Relaxed crystal structures

Tl2Zn3F8 (C2/m), relaxed in r2SCAN:
{"group": "C2/m", "cell": {"a": 13.278, "b": 6.265, "c": 5.367, "beta": 108.67}, "sites": [["Tl", "4i", 0.2857, 0, 0.8303], ["Zn", "2a", 0, 0, 0], ["Zn", "4h", 0, 0.2568, 0.5], ["F", "4i", 0.0838, 0, 0.3997], ["F", "4i", 0.4057, 0, 0.5364], ["F", "8j", 0.0832, 0.2241, 0.8819]]}

HgZnF4 (I41/a), no spin, relaxed in r2SCAN:
{"group": "I4_1/a", "origin": 1, "cell": {"a": 5.307, "c": 11.105}, "sites": [["Zn", "4a", 0, 0, 0], ["Hg", "4b", 0, 0, 0.5], ["F", "16f", 0.2496, 0.1841, 0.0907]]}

ZnBeF4 (I41/amd), relaxed in r2SCAN:
{"group": "I4_1/amd", "origin": 2, "cell": {"a": 6.34, "c": 5.901}, "sites": [["Zn", "4a", 0, 0.75, 0.125], ["Be", "4b", 0, 0.25, 0.375], ["F", "16h", 0, 0.0606, 0.2083]]}

ZnBeF4 (I41/amd), relaxed in PBE0:
{"group": "I4_1/amd", "origin": 2, "cell": {"a": 6.37, "c": 5.932}, "sites": [["Zn", "4a", 0, 0.75, 0.125], ["Be", "4b", 0, 0.25, 0.375], ["F", "16h", 0, 0.0612, 0.2091]]}

BaZnAlF7 (C2/c), relaxed in r2SCAN:
{"group": "C2/c", "cell": {"a": 13.576, "b": 5.326, "c": 13.983, "beta": 89.91}, "sites": [["Ba", "8f", 0.8041, 0.5295, 0.1222], ["Zn", "4a", 0, 0, 0], ["Zn", "4e", 0, 0.1239, 0.25], ["Al", "8f", 0.1194, 0.503, 0.1225], ["F", "8f", 0.1128, 0.2348, 0.0385], ["F", "8f", 0.0912, 0.7071, 0.0241], ["F", "8f", 0.1482, 0.2693, 0.2159], ["F", "8f", 0.1433, 0.7498, 0.204], ["F", "8f", 0.9943, 0.4516, 0.1549], ["F", "8f", 0.2469, 0.5161, 0.0851], ["F", "8f", 0.9532, 0.9667, 0.1356]]}

SrZnAlF7 (C2/c), relaxed in r2SCAN:
{"group": "C2/c", "cell": {"a": 13.166, "b": 5.021, "c": 13.967, "beta": 88.98}, "sites": [["Sr", "8f", 0.813, 0.5475, 0.122], ["Zn", "4a", 0, 0, 0], ["Zn", "4e", 0, 0.0437, 0.25], ["Al", "8f", 0.1231, 0.5001, 0.1253], ["F", "8f", 0.1348, 0.202, 0.0481], ["F", "8f", 0.081, 0.6682, 0.0187], ["F", "8f", 0.1733, 0.3017, 0.2223], ["F", "8f", 0.1183, 0.7867, 0.2012], ["F", "8f", 0.9981, 0.3914, 0.159], ["F", "8f", 0.2499, 0.5795, 0.0887], ["F", "8f", 0.9408, 0.9189, 0.1273]]}

PbZnAlF7 (C2/c), relaxed in r2SCAN:
{"group": "C2/c", "cell": {"a": 13.317, "b": 5.05, "c": 14.073, "beta": 89.44}, "sites": [["Pb", "8f", 0.8184, 0.5427, 0.1241], ["Zn", "4a", 0, 0, 0], ["Zn", "4e", 0, 0.0405, 0.25], ["Al", "8f", 0.1216, 0.4963, 0.1256], ["F", "8f", 0.1282, 0.202, 0.0495], ["F", "8f", 0.0804, 0.6709, 0.0208], ["F", "8f", 0.1672, 0.2937, 0.2238], ["F", "8f", 0.1153, 0.7774, 0.2032], ["F", "8f", 0.9963, 0.3932, 0.159], ["F", "8f", 0.2477, 0.5716, 0.0927], ["F", "8f", 0.941, 0.9228, 0.1275]]}

ZnBeF4 (I41/a), relaxed in r2SCAN:
{"group": "I4_1/a", "origin": 1, "cell": {"a": 4.502, "c": 11.188}, "sites": [["Be", "4a", 0, 0, 0], ["Zn", "4b", 0, 0, 0.5], ["F", "16f", 0.2517, 0.1729, 0.0679]]}

KZnZrF7 (Cmcm), relaxed in r2SCAN:
{"group": "Cmcm", "cell": {"a": 6.552, "b": 10.673, "c": 8.044}, "sites": [["K", "4a", 0, 0, 0], ["Zn", "4c", 0, 0.307, 0.25], ["Zr", "4c", 0, 0.691, 0.25], ["F", "4c", 0, 0.5002, 0.25], ["F", "8f", 0, 0.2971, 0.4983], ["F", "8g", 0.3137, 0.3513, 0.25], ["F", "8g", 0.1938, 0.1396, 0.25]]}

ZnBeF4 (Cmcm), relaxed in r2SCAN:
{"group": "Cmcm", "cell": {"a": 5.316, "b": 7.722, "c": 6.381}, "sites": [["Zn", "4a", 0, 0, 0], ["Be", "4c", 0, 0.3551, 0.25], ["F", "8f", 0, 0.2472, 0.0498], ["F", "8g", 0.2449, 0.4719, 0.25]]}

ZnBeF4 (Pnma), relaxed in r2SCAN:
{"group": "Pnma", "cell": {"a": 8.787, "b": 6.498, "c": 4.698}, "sites": [["Zn", "4a", 0, 0, 0], ["Be", "4c", 0.1778, 0.25, 0.4772], ["F", "4c", 0.1198, 0.25, 0.7934], ["F", "4c", 0.3574, 0.25, 0.4365], ["F", "8d", 0.1216, 0.0537, 0.3321]]}

ZnBeF4 (P3121), relaxed in r2SCAN:
{"group": "P3_121", "cell": {"a": 4.825, "c": 11.287}, "sites": [["Zn", "3a", 0.4411, 0, "1/3"], ["Be", "3b", 0.4251, 0, "5/6"], ["F", "6c", 0.4171, 0.3573, 0.3906], ["F", "6c", 0.3844, 0.2907, 0.8631]]}
